Relaxed point defects in BeAs2Si3 (Cmc21)

Each is one defect in a periodic cell, named by the atoms that it adds and removes. Nearby atoms may have rearranged, and its site needn't be the most stable one. Unless it was free, the lattice is the bulk crystal's, which may come from another functional.

One interstitial H atom (As16Be8HSi24, charge +1), loosely relaxed in r2SCAN:
49
Lattice="-7.5677 0 6.2595 -7.5677 0 -6.2595 -5.6758 -9.8155 0" pbc="T T T"
Si -9.48 -4.402 -3.951
As -7.577 -1.024 -3.983
As -11.389 -7.788 -3.89
Si -11.379 -5.52 -3.196
Si -7.588 -5.519 -3.176
Be -13.274 -8.751 -3.133
Be -9.489 -8.733 -3.134
Si -9.459 -2.212 -3.118
Si -5.691 -2.176 -3.119
As -13.324 -8.869 -0.864
As -17.087 -8.858 -0.807
As -9.523 -8.857 -0.846
Si -15.182 -5.464 -0.818
Si -7.609 -5.468 -0.822
Si -11.4 -5.439 -0.847
As -5.685 -2.075 -0.75
As -13.251 -2.073 -0.748
As -9.467 -2.08 -0.75
Si -11.43 -7.648 -0.109
Si -13.289 -4.335 -0.054
Si -9.498 -4.345 -0.055
Si -18.978 -7.664 -0.001
Si -15.177 -7.659 -0.001
Si -7.624 -7.666 -0.012
Si -17.067 -4.341 -0.044
Si -5.723 -4.337 -0.049
Be -15.139 -1.156 0.01
Be -11.353 -1.159 0.013
Be -7.571 -1.151 -0.001
Be -3.79 -1.149 -0.009
As -11.539 -7.674 2.289
Si -13.294 -4.356 2.302
Si -9.476 -4.391 2.3
Si -5.701 -4.403 2.303
As -7.568 -1.052 2.274
As -3.791 -1.067 2.264
As -11.349 -1.023 2.284
As -15.136 -7.78 2.373
H -9.956 -7.757 2.383
As -7.583 -7.783 2.366
Si -7.597 -5.519 3.089
Si -11.402 -5.426 3.1
Si -9.474 -2.201 3.144
Si -5.691 -2.22 3.146
Be -9.361 -8.889 3.233
Be -13.305 -8.825 3.187
As -13.305 -8.866 5.435
Si -11.399 -5.464 5.453
As -9.465 -2.08 5.512

One interstitial H atom (As16Be8HSi24, charge -1), loosely relaxed in r2SCAN:
49
Lattice="-7.5677 0 6.2595 -7.5677 0 -6.2595 -5.6758 -9.8155 0" pbc="T T T"
Si -9.421 -4.412 -3.963
As -7.53 -1.006 -3.963
As -11.379 -7.795 -3.857
Si -11.322 -5.524 -3.168
Be -13.262 -8.721 -3.053
Be -9.474 -8.705 -3.08
Si -7.541 -5.531 -3.134
Si -9.421 -2.211 -3.112
Si -5.641 -2.189 -3.12
As -17.11 -8.852 -0.867
Si -15.122 -5.391 -0.851
As -9.522 -8.82 -0.817
As -13.399 -8.747 -0.777
Si -11.346 -5.465 -0.805
Si -7.566 -5.443 -0.783
As -13.217 -2.057 -0.735
As -9.425 -2.056 -0.736
As -5.65 -2.049 -0.748
Si -17.014 -4.29 -0.06
Si -18.957 -7.661 0.02
Si -11.446 -7.678 -0.002
Si -7.61 -7.653 0.023
Si -13.228 -4.324 -0.04
Si -9.462 -4.32 -0.03
Si -5.658 -4.314 -0.042
Be -15.112 -1.114 0.017
Be -11.32 -1.116 0.006
Be -7.531 -1.058 -0.016
Be -3.762 -1.104 0.007
Si -15.578 -7.402 0.217
H -16.777 -6.641 0.837
Si -13.222 -4.394 2.324
Si -9.433 -4.376 2.326
Si -5.635 -4.385 2.312
As -11.311 -0.995 2.288
As -7.513 -1.007 2.285
As -3.736 -1.017 2.29
As -11.362 -7.775 2.38
As -7.576 -7.781 2.394
As -15.103 -7.812 2.488
Be -9.478 -8.715 3.129
Si -11.328 -5.514 3.096
Si -7.533 -5.506 3.073
Si -9.423 -2.172 3.144
Si -5.638 -2.192 3.147
Be -13.221 -8.734 3.174
As -13.286 -8.823 5.439
Si -11.342 -5.456 5.453
As -9.45 -2.032 5.512

One interstitial H atom (As16Be8HSi24, atomic moments summing to 0.4 μB), loosely relaxed in r2SCAN:
49
Lattice="-7.5677 0 6.2595 -7.5677 0 -6.2595 -5.6758 -9.8155 0" pbc="T T T"
Si -9.479 -4.402 -3.952
As -7.582 -1.022 -3.986
As -11.383 -7.782 -3.876
Si -11.375 -5.513 -3.189
Si -7.587 -5.51 -3.164
Be -13.271 -8.747 -3.138
Be -9.483 -8.728 -3.132
Si -9.464 -2.216 -3.114
Si -5.7 -2.184 -3.116
As -13.338 -8.879 -0.895
As -9.521 -8.862 -0.865
Si -11.398 -5.448 -0.853
As -17.087 -8.86 -0.825
Si -15.178 -5.467 -0.817
Si -7.609 -5.468 -0.822
As -13.249 -2.075 -0.741
As -9.465 -2.076 -0.741
As -5.682 -2.074 -0.742
Si -11.443 -7.67 -0.142
Si -9.499 -4.351 -0.058
Si -18.981 -7.665 -0.009
Si -15.181 -7.671 -0.008
Si -7.628 -7.675 -0.022
Si -17.066 -4.346 -0.049
Si -13.28 -4.343 -0.048
Si -5.721 -4.339 -0.044
Be -11.354 -1.152 0.017
Be -15.139 -1.148 0.01
Be -7.571 -1.145 0.005
Be -3.787 -1.144 -0.003
As -11.527 -7.663 2.282
Si -13.287 -4.365 2.313
Si -9.479 -4.398 2.301
Si -5.702 -4.404 2.31
As -3.794 -1.063 2.268
As -11.358 -1.022 2.286
As -7.577 -1.048 2.279
As -15.134 -7.775 2.38
H -9.954 -7.762 2.384
As -7.578 -7.779 2.37
Si -7.595 -5.513 3.099
Si -11.399 -5.416 3.125
Si -9.484 -2.212 3.142
Si -5.697 -2.218 3.149
Be -9.35 -8.884 3.238
Be -13.298 -8.811 3.185
As -13.309 -8.863 5.416
Si -11.403 -5.457 5.448
As -9.462 -2.078 5.517
